Relaxed structures from a DFT study of a neutral Si atom on In's site in clean InP(001)-2×4 with mixed dimers

They can include metastable forms and reference structures, such as a clean host or a free molecule. Learned potentials proposed many of the starting structures, and made any amorphous part.

A slab (H24In81P82Si, net moment 1 μB), relaxed in r2SCAN+rVV10 with the first 56 atoms held:
188
Lattice="16.6476 0 0 0 16.6476 0 0 0 27.5" pbc="T T F"
H 0.994 0 6
H 3.168 0 6
H 7.33 0 6
H 9.317 0 6
H 11.492 0 6
H 15.654 0 6
H 3.168 4.162 6
H 5.155 4.162 6
H 7.33 4.162 6
H 11.492 4.162 6
H 13.479 4.162 6
H 15.654 4.162 6
H 0.994 8.324 6
H 3.168 8.324 6
H 7.33 8.324 6
H 9.317 8.324 6
H 11.492 8.324 6
H 15.654 8.324 6
H 3.168 12.486 6
H 5.155 12.486 6
H 7.33 12.486 6
H 11.492 12.486 6
H 13.479 12.486 6
H 15.654 12.486 6
P 2.081 0 6.929
P 6.243 0 6.929
P 10.405 0 6.929
P 14.567 0 6.929
P 2.081 4.162 6.929
P 6.243 4.162 6.929
P 10.405 4.162 6.929
P 14.567 4.162 6.929
P 2.081 8.324 6.929
P 6.243 8.324 6.929
P 10.405 8.324 6.929
P 14.567 8.324 6.929
P 2.081 12.486 6.929
P 6.243 12.486 6.929
P 10.405 12.486 6.929
P 14.567 12.486 6.929
In 2.081 2.081 8.4
In 6.243 2.081 8.4
In 10.405 2.081 8.4
In 14.567 2.081 8.4
In 2.081 6.243 8.4
In 6.243 6.243 8.4
In 10.405 6.243 8.4
In 14.567 6.243 8.4
In 2.081 10.405 8.4
In 6.243 10.405 8.4
In 10.405 10.405 8.4
In 14.567 10.405 8.4
In 2.081 14.567 8.4
In 6.243 14.567 8.4
In 10.405 14.567 8.4
In 14.567 14.567 8.4
P 12.514 2.04 9.869
P 0.035 2.127 9.889
P 4.163 2.068 9.894
P 8.343 2.109 9.865
P 0.024 6.215 9.86
P 8.342 6.216 9.863
P 4.173 6.283 9.871
P 12.513 6.283 9.873
P 4.161 10.344 9.893
P 0.035 10.398 9.89
P 8.343 10.439 9.863
P 12.514 10.374 9.869
P 0.022 14.536 9.863
P 8.343 14.537 9.86
P 4.174 14.601 9.876
P 12.512 14.601 9.87
In 4.183 4.195 11.331
In 12.547 4.159 11.293
In 0.05 8.283 11.348
In 8.371 8.327 11.302
In 4.181 12.477 11.312
In 12.553 12.487 11.31
In 0.047 16.644 11.313
In 8.368 16.642 11.306
In 4.231 0.005 11.393
In 0.1 4.194 11.381
In 8.421 4.164 11.357
In 4.231 8.295 11.422
In 12.598 8.333 11.384
In 0.096 12.478 11.354
In 8.416 12.491 11.365
In 12.601 16.643 11.388
P 2.109 0.019 12.824
P 6.286 4.151 12.754
P 10.503 4.155 12.793
P 14.641 4.154 12.779
P 6.325 8.348 12.824
P 10.464 8.339 12.772
P 2.135 12.448 12.841
P 6.284 12.488 12.753
P 10.5 12.485 12.797
P 14.65 12.493 12.787
P 6.321 16.644 12.819
P 10.465 16.646 12.771
P 14.67 8.338 12.862
P 14.674 16.63 12.857
P 2.137 4.35 12.954
P 2.113 8.13 12.954
In 6.24 6.228 14.211
In 10.492 6.25 14.229
In 10.488 14.569 14.25
In 2.089 2.115 14.31
In 6.326 2.092 14.257
In 10.459 2.071 14.252
In 14.673 2.094 14.281
Si 2.124 6.233 14.288
In 14.735 6.216 14.266
In 2.088 10.369 14.34
In 6.323 10.447 14.276
In 10.452 10.412 14.266
In 14.689 10.449 14.307
In 6.286 14.542 14.259
In 14.686 14.532 14.324
In 2.103 14.553 14.323
P 4.012 6.248 15.571
P 8.357 6.233 15.623
P 4.211 2.095 15.676
P 8.393 2.118 15.724
P 12.565 2.095 15.682
P 0.281 6.228 15.685
P 12.613 6.227 15.68
P 4.214 10.437 15.694
P 12.566 10.438 15.685
P 8.391 10.454 15.743
P 4.208 14.511 15.729
P 8.393 14.535 15.666
P 12.571 14.534 15.721
P 0.053 2.083 15.835
P 0.059 10.425 15.871
P 0.07 14.544 15.881
In 12.606 0.007 17.117
In 4.176 4.165 17.143
In 8.358 8.3 17.11
In 12.612 8.343 17.098
In 4.128 8.358 17.122
In 4.181 16.642 17.105
In 8.389 16.62 17.106
In 8.385 4.23 17.181
In 12.537 4.155 17.171
In 12.533 12.464 17.226
In 0.12 4.157 17.332
In 0.144 8.31 17.328
In 4.228 12.439 17.272
In 8.371 12.536 17.253
In 0.062 0.003 17.359
In 0.101 12.485 17.446
P 6.251 8.221 18.485
P 10.493 8.248 18.491
P 6.284 16.572 18.514
P 10.497 16.573 18.521
P 6.292 4.237 18.616
P 10.444 4.237 18.665
P 14.621 8.355 18.747
P 6.328 12.488 18.733
P 10.446 12.537 18.727
P 2.2 0.059 18.805
P 14.582 0.055 18.819
P 2.21 4.119 18.84
P 14.599 4.138 18.776
P 2.21 8.418 18.829
P 2.222 12.386 18.898
P 14.569 12.421 18.857
In 3.213 6.288 19.795
In 13.561 6.267 19.765
In 3.197 14.559 19.793
In 13.547 14.57 19.81
In 6.464 2.038 19.94
In 13.346 2.097 19.949
In 10.282 2.032 19.952
In 3.458 2.063 19.958
In 10.205 10.315 19.979
In 13.341 10.347 20.014
In 6.222 10.275 20.101
In 6.025 6.271 20.254
In 10.739 6.299 20.275
In 6.012 14.588 20.264
In 10.729 14.621 20.317
In 3.182 10.37 20.506
In 8.365 7.439 21.296
In 8.344 15.791 21.296
P 8.37 1.694 21.613
P 8.316 9.953 21.626
